Relaxed structures: P6/mmm TaB2(10-12) on I-4 ZnIn2Te4(100)

4 cells of TaB2(10-12) on 1 of ZnIn2Te4(100), with [1-210] along [010]; the film is strained by −0.2% and −1.4% in the plane and +0.4% along its normal. The learned potential PET-MAD placed the film on the substrate, for up to three pairs of terminations. DFT then relaxed up to 6 Å on each side of the interface, with the rest of the substrate held and the rest of the film rigid, and the same atoms of each slab alone.

The interface (64 B, 16 In, 32 Ta, 32 Te and 8 Zn atoms), relaxed in r2SCAN+rVV10:
152
Lattice="6.1529 0 0 0 12.3832 0 0 0 50.4" pbc="T T F"
Te 4.676 10.902 7.212
Te 1.627 7.568 7.278
In 0.036 9.179 8.782
Zn 2.68 6.663 9.371
In 3.502 11.873 9.426
Te 1.449 4.566 10.36
Te 4.843 1.67 10.49
Te 4.487 7.923 10.721
Te 1.483 10.669 10.817
In 3.058 3.113 12.149
Zn 0.001 0.03 12.154
In 6.142 6.186 12.153
Te 4.524 10.746 13.455
Te 1.766 7.829 13.592
Te 1.31 1.637 13.774
Te 4.705 4.555 13.911
In 3.076 0 15.221
Zn 3.076 6.192 15.221
In 0 9.287 15.221
Te 1.447 4.555 16.531
Te 4.843 1.637 16.669
Te 4.387 7.829 16.85
Te 1.629 10.746 16.987
Zn 0 0 18.298
In 3.076 3.096 18.298
In 0 6.192 18.298
Te 4.524 10.746 19.608
Te 1.766 7.829 19.745
Te 1.31 1.637 19.927
Te 4.705 4.555 20.064
In 3.076 0 21.374
Zn 3.076 6.192 21.374
In 0 9.287 21.374
Te 1.447 4.555 22.684
Te 4.843 1.637 22.822
Te 4.387 7.829 23.003
Te 1.629 10.746 23.14
Zn 0 0 24.451
In 3.076 3.096 24.451
In 0 6.192 24.451
Te 4.524 10.746 25.761
Te 1.766 7.829 25.898
Te 1.31 1.637 26.08
Te 4.705 4.555 26.217
Zn 3.266 6.353 27.451
In 0.422 9.782 27.49
In 2.521 11.823 27.488
Te 1.221 4.959 28.559
Te 5.295 7.496 28.975
Te 3.504 1.23 29.498
In 0.759 2.367 30.171
Te 3.645 9.435 30.243
Te 3.932 4.863 31.125
Te 0.724 11.255 31.184
In 0.914 5.527 31.253
Zn 3.754 11.972 31.485
Ta 5.489 3.265 32.75
Ta 2.334 9.517 32.733
Ta 5.321 9.537 32.705
Ta 2.365 3.277 32.803
B 2.376 1.035 33.199
B 5.432 1.036 33.193
B 2.298 7.255 33.156
B 5.396 7.269 33.154
B 0.832 1.7 33.419
B 3.908 1.738 33.435
B 3.847 7.915 33.4
B 0.764 7.984 33.399
Ta 3.881 5.667 34.042
Ta 0.796 5.712 34.093
Ta 0.803 11.847 34.065
Ta 3.879 11.88 34.145
B 0.817 3.305 34.537
B 3.896 3.299 34.529
B 0.781 9.496 34.514
B 3.856 9.499 34.519
B 5.429 4.072 34.948
B 5.406 10.258 34.944
B 2.345 4.071 34.969
B 2.329 10.26 34.965
Ta 2.352 1.732 35.497
Ta 5.426 1.736 35.497
Ta 2.325 7.93 35.47
Ta 5.4 7.932 35.468
B 2.342 5.588 35.9
B 5.405 5.59 35.9
B 2.332 11.775 35.921
B 5.423 11.771 35.917
B 0.804 0.14 36.398
B 3.882 0.144 36.403
B 0.795 6.342 36.379
B 3.873 6.334 36.386
Ta 0.8 4.01 36.857
Ta 3.88 3.994 36.86
Ta 0.797 10.182 36.867
Ta 3.876 10.19 36.852
B 0.804 1.649 37.336
B 3.88 1.65 37.342
B 0.795 7.841 37.332
B 3.87 7.84 37.327
B 2.34 2.395 37.811
B 5.418 2.396 37.81
B 2.338 8.584 37.803
B 5.412 8.585 37.804
Ta 2.339 0.057 38.276
Ta 5.415 0.057 38.276
Ta 2.339 6.248 38.276
Ta 5.415 6.248 38.276
B 2.338 3.892 38.73
B 5.415 3.892 38.73
B 2.338 10.083 38.73
B 5.415 10.083 38.73
B 0.8 4.641 39.19
B 3.877 4.641 39.19
B 0.8 10.832 39.19
B 3.877 10.832 39.19
Ta 0.801 2.308 39.691
Ta 3.877 2.308 39.691
Ta 0.801 8.5 39.691
Ta 3.877 8.5 39.691
B 0.8 6.153 40.127
B 3.876 6.153 40.127
B 0.8 12.344 40.127
B 3.876 12.344 40.127
B 2.339 0.735 40.592
B 5.415 0.735 40.592
B 2.339 6.926 40.592
B 5.415 6.926 40.592
Ta 2.339 4.541 41.024
Ta 5.415 4.541 41.024
Ta 2.339 10.733 41.024
Ta 5.415 10.733 41.024
B 2.339 2.233 41.692
B 5.415 2.233 41.692
B 2.338 8.425 41.692
B 5.415 8.425 41.692
B 0.801 2.962 42.16
B 3.878 2.962 42.16
B 0.801 9.154 42.16
B 3.878 9.154 42.16
Ta 0.801 0.55 42.382
Ta 3.877 0.55 42.382
Ta 0.801 6.742 42.382
Ta 3.877 6.742 42.382
B 0.803 4.5 42.972
B 3.88 4.5 42.972
B 0.803 10.691 42.972
B 3.88 10.691 42.972
B 2.343 5.284 43.222
B 5.419 5.284 43.222
B 2.343 11.476 43.222
B 5.419 11.476 43.222

The strained slab of P6/mmm TaB2(10-12) alone (64 B and 32 Ta atoms), relaxed in r2SCAN+rVV10:
96
Lattice="6.1529 0 0 0 12.3832 0 0 0 24" pbc="T T F"
Ta 2.343 3.183 6.823
Ta 5.42 3.183 6.823
Ta 2.343 9.374 6.823
Ta 5.42 9.374 6.823
B 0.805 1.461 6.896
B 3.881 1.461 6.897
B 0.805 7.652 6.896
B 3.881 7.652 6.897
B 2.343 0.877 7.094
B 5.42 0.877 7.094
B 2.343 7.069 7.094
B 5.42 7.069 7.094
Ta 0.805 5.566 8.064
Ta 3.881 5.566 8.064
Ta 0.805 11.758 8.064
Ta 3.881 11.758 8.064
B 0.805 3.218 8.534
B 3.881 3.218 8.534
B 0.805 9.41 8.534
B 3.881 9.41 8.534
B 2.343 3.981 8.973
B 5.42 3.981 8.973
B 2.343 10.172 8.973
B 5.42 10.172 8.973
Ta 2.343 1.643 9.455
Ta 5.42 1.643 9.455
Ta 2.343 7.835 9.455
Ta 5.42 7.835 9.455
B 2.343 5.497 9.897
B 5.42 5.497 9.897
B 2.343 11.689 9.897
B 5.42 11.689 9.897
B 0.805 0.056 10.35
B 3.881 0.056 10.35
B 0.805 6.247 10.35
B 3.881 6.247 10.35
Ta 0.805 3.897 10.841
Ta 3.881 3.897 10.841
Ta 0.805 10.089 10.841
Ta 3.881 10.089 10.841
B 0.805 1.555 11.296
B 3.881 1.555 11.296
B 0.805 7.747 11.296
B 3.881 7.747 11.296
B 2.343 2.29 11.788
B 5.42 2.29 11.788
B 2.343 8.482 11.788
B 5.42 8.482 11.788
Ta 2.343 6.147 12.259
Ta 5.42 6.147 12.259
Ta 2.343 12.338 12.259
Ta 5.42 12.338 12.259
B 2.343 3.79 12.713
B 5.419 3.79 12.713
B 2.343 9.982 12.713
B 5.419 9.982 12.713
B 0.805 4.539 13.173
B 3.881 4.539 13.173
B 0.805 10.731 13.173
B 3.881 10.731 13.173
Ta 0.805 2.207 13.673
Ta 3.882 2.207 13.673
Ta 0.805 8.398 13.673
Ta 3.882 8.398 13.673
B 0.804 6.051 14.11
B 3.881 6.051 14.11
B 0.804 12.243 14.11
B 3.881 12.243 14.11
B 2.343 0.633 14.575
B 5.42 0.633 14.575
B 2.343 6.825 14.575
B 5.42 6.825 14.575
Ta 2.343 4.439 15.006
Ta 5.42 4.439 15.006
Ta 2.343 10.631 15.006
Ta 5.42 10.631 15.006
B 2.343 2.131 15.674
B 5.42 2.131 15.674
B 2.343 8.323 15.674
B 5.42 8.323 15.674
B 0.806 2.861 16.142
B 3.882 2.861 16.142
B 0.806 9.052 16.142
B 3.882 9.052 16.142
Ta 0.806 0.448 16.364
Ta 3.882 0.448 16.364
Ta 0.806 6.64 16.364
Ta 3.882 6.64 16.364
B 0.808 4.398 16.955
B 3.885 4.398 16.955
B 0.808 10.589 16.955
B 3.885 10.589 16.955
B 2.347 5.183 17.204
B 5.424 5.183 17.204
B 2.347 11.374 17.204
B 5.424 11.374 17.204

The interface (64 B, 16 In, 32 Ta, 32 Te and 8 Zn atoms), relaxed in r2SCAN+rVV10:
152
Lattice="6.1529 0 0 0 12.3832 0 0 0 50.4" pbc="T T F"
Te 4.676 10.902 6.796
Te 1.627 7.568 6.862
In 0.036 9.179 8.367
Zn 2.68 6.663 8.956
In 3.502 11.873 9.01
Te 1.449 4.566 9.944
Te 4.843 1.67 10.075
Te 4.487 7.923 10.305
Te 1.483 10.669 10.401
Zn 0.001 0.03 11.738
In 3.058 3.113 11.734
In 6.142 6.186 11.738
Te 4.524 10.746 13.039
Te 1.766 7.829 13.176
Te 1.31 1.637 13.358
Te 4.705 4.555 13.495
In 3.076 0 14.806
Zn 3.076 6.192 14.806
In 0 9.287 14.806
Te 1.447 4.555 16.116
Te 4.843 1.637 16.253
Te 4.387 7.829 16.435
Te 1.629 10.746 16.572
Zn 0 0 17.882
In 3.076 3.096 17.882
In 0 6.192 17.882
Te 4.524 10.746 19.192
Te 1.766 7.829 19.329
Te 1.31 1.637 19.511
Te 4.705 4.555 19.648
In 3.076 0 20.958
Zn 3.076 6.192 20.958
In 0 9.287 20.958
Te 1.447 4.555 22.269
Te 4.843 1.637 22.406
Te 4.387 7.829 22.588
Te 1.629 10.746 22.725
Zn 0 0 24.035
In 3.076 3.096 24.035
In 0 6.192 24.035
Te 4.524 10.746 25.345
Te 1.766 7.829 25.482
Te 1.31 1.637 25.664
Te 4.705 4.555 25.801
In 2.918 12.209 27.033
In 6.072 9.18 27.12
Zn 3.134 6.233 27.225
Te 4.683 1.661 28.117
Te 1.364 4.746 28.532
Te 4.537 7.785 28.934
Te 1.61 10.622 28.956
Zn 0.138 0.237 29.492
In 3.027 2.916 29.999
In 0.607 6.529 30.702
Te 0.697 1.974 31.3
Te 4.099 5.029 31.593
B 0.981 6.825 33.012
B 0.999 0.606 33.084
B 4.056 6.962 33.113
B 4.067 0.597 33.161
B 2.521 7.594 33.423
B 5.587 7.59 33.435
B 2.577 1.364 33.509
B 5.553 1.369 33.516
Ta 2.539 5.265 34.017
Ta 5.586 5.261 34.039
Ta 2.546 11.482 34.052
Ta 5.586 11.481 34.057
B 2.531 2.889 34.327
B 2.523 9.094 34.302
B 5.599 9.094 34.307
B 5.593 2.885 34.366
B 0.988 3.629 34.737
B 0.986 9.823 34.75
B 4.059 3.615 34.819
B 4.062 9.812 34.756
Ta 0.983 7.489 35.348
Ta 0.988 1.307 35.371
Ta 4.061 1.296 35.45
Ta 4.061 7.496 35.412
B 0.987 5.125 35.802
B 4.059 5.137 35.799
B 0.988 11.316 35.807
B 4.063 11.314 35.822
B 2.521 5.898 36.281
B 5.602 5.897 36.286
B 2.521 12.08 36.291
B 5.606 12.082 36.292
Ta 2.523 3.563 36.783
Ta 5.602 3.56 36.782
Ta 2.521 9.742 36.784
Ta 5.603 9.745 36.784
B 2.521 1.211 37.246
B 5.606 1.211 37.249
B 2.52 7.402 37.237
B 5.604 7.402 37.239
B 0.986 1.975 37.708
B 4.062 1.969 37.729
B 0.986 8.162 37.697
B 4.062 8.164 37.707
Ta 4.061 5.818 38.139
Ta 4.063 12.008 38.146
Ta 0.985 5.818 38.166
Ta 0.987 12.011 38.167
B 0.986 3.473 38.647
B 4.062 3.473 38.647
B 0.986 9.665 38.647
B 4.062 9.665 38.647
B 2.524 4.21 39.113
B 5.601 4.21 39.113
B 2.524 10.401 39.113
B 5.601 10.401 39.113
Ta 2.524 1.864 39.598
Ta 5.6 1.864 39.598
Ta 2.524 8.055 39.598
Ta 5.6 8.055 39.598
B 2.524 5.703 40.048
B 5.6 5.703 40.048
B 2.524 11.894 40.048
B 5.6 11.894 40.048
B 0.986 0.267 40.506
B 4.062 0.267 40.506
B 0.986 6.459 40.506
B 4.062 6.459 40.506
Ta 0.986 4.115 40.967
Ta 4.063 4.115 40.967
Ta 0.986 10.307 40.967
Ta 4.063 10.307 40.967
B 0.985 1.775 41.453
B 4.061 1.775 41.453
B 0.985 7.967 41.453
B 4.061 7.967 41.453
B 2.523 2.549 41.91
B 5.6 2.549 41.91
B 2.523 8.74 41.91
B 5.6 8.74 41.91
Ta 2.524 0.162 42.339
Ta 5.601 0.162 42.339
Ta 2.524 6.354 42.339
Ta 5.601 6.354 42.339
B 2.522 4.122 43.18
B 5.599 4.122 43.18
B 2.522 10.313 43.18
B 5.599 10.313 43.18
B 0.986 4.806 43.285
B 4.062 4.806 43.285
B 0.986 10.998 43.285
B 4.062 10.998 43.285
Ta 0.984 2.465 43.623
Ta 4.06 2.465 43.623
Ta 0.984 8.656 43.623
Ta 4.06 8.656 43.623

The strained slab of P6/mmm TaB2(10-12) alone (64 B and 32 Ta atoms), relaxed in r2SCAN+rVV10:
96
Lattice="6.1529 0 0 0 12.3832 0 0 0 24" pbc="T T F"
B 0.99 0.547 6.746
B 4.067 0.547 6.746
B 0.99 6.738 6.746
B 4.067 6.738 6.746
B 2.529 1.319 7.005
B 5.605 1.319 7.005
B 2.529 7.511 7.005
B 5.605 7.511 7.005
Ta 2.528 5.251 7.615
Ta 5.605 5.251 7.615
Ta 2.528 11.443 7.615
Ta 5.605 11.443 7.615
B 2.529 2.847 7.854
B 5.605 2.847 7.854
B 2.529 9.039 7.854
B 5.605 9.039 7.854
B 0.99 3.573 8.326
B 4.067 3.573 8.326
B 0.99 9.764 8.326
B 4.067 9.764 8.326
Ta 0.99 1.272 8.983
Ta 4.067 1.272 8.983
Ta 0.99 7.464 8.983
Ta 4.067 7.464 8.983
B 0.99 5.076 9.382
B 4.067 5.076 9.382
B 0.99 11.268 9.382
B 4.067 11.268 9.382
B 2.528 5.853 9.85
B 5.605 5.853 9.85
B 2.528 12.044 9.85
B 5.605 12.044 9.85
Ta 2.528 3.516 10.354
Ta 5.605 3.516 10.354
Ta 2.528 9.707 10.354
Ta 5.605 9.707 10.354
B 2.528 1.164 10.818
B 5.605 1.164 10.818
B 2.528 7.356 10.818
B 5.605 7.356 10.818
B 0.99 1.922 11.29
B 4.067 1.922 11.29
B 0.99 8.114 11.29
B 4.067 8.114 11.29
Ta 0.99 5.768 11.733
Ta 4.067 5.768 11.733
Ta 0.99 11.959 11.733
Ta 4.067 11.959 11.733
B 0.99 3.425 12.224
B 4.067 3.425 12.224
B 0.99 9.617 12.224
B 4.067 9.617 12.224
B 2.529 4.161 12.69
B 5.605 4.161 12.69
B 2.529 10.353 12.69
B 5.605 10.353 12.69
Ta 2.528 1.816 13.175
Ta 5.605 1.816 13.175
Ta 2.528 8.007 13.175
Ta 5.605 8.007 13.175
B 2.528 5.654 13.625
B 5.604 5.654 13.625
B 2.528 11.846 13.625
B 5.604 11.846 13.625
B 0.99 0.219 14.083
B 4.066 0.219 14.083
B 0.99 6.411 14.083
B 4.066 6.411 14.083
Ta 0.99 4.067 14.543
Ta 4.067 4.067 14.543
Ta 0.99 10.258 14.543
Ta 4.067 10.258 14.543
B 0.989 1.727 15.029
B 4.066 1.727 15.029
B 0.989 7.919 15.029
B 4.066 7.919 15.029
B 2.528 2.5 15.487
B 5.604 2.5 15.487
B 2.528 8.692 15.487
B 5.604 8.692 15.487
Ta 2.529 0.114 15.915
Ta 5.605 0.114 15.915
Ta 2.529 6.305 15.915
Ta 5.605 6.305 15.915
B 2.526 4.074 16.757
B 5.603 4.074 16.757
B 2.526 10.265 16.757
B 5.603 10.265 16.757
B 0.99 4.758 16.862
B 4.066 4.758 16.862
B 0.99 10.95 16.862
B 4.066 10.95 16.862
Ta 0.988 2.417 17.2
Ta 4.065 2.417 17.2
Ta 0.988 8.608 17.2
Ta 4.065 8.608 17.2
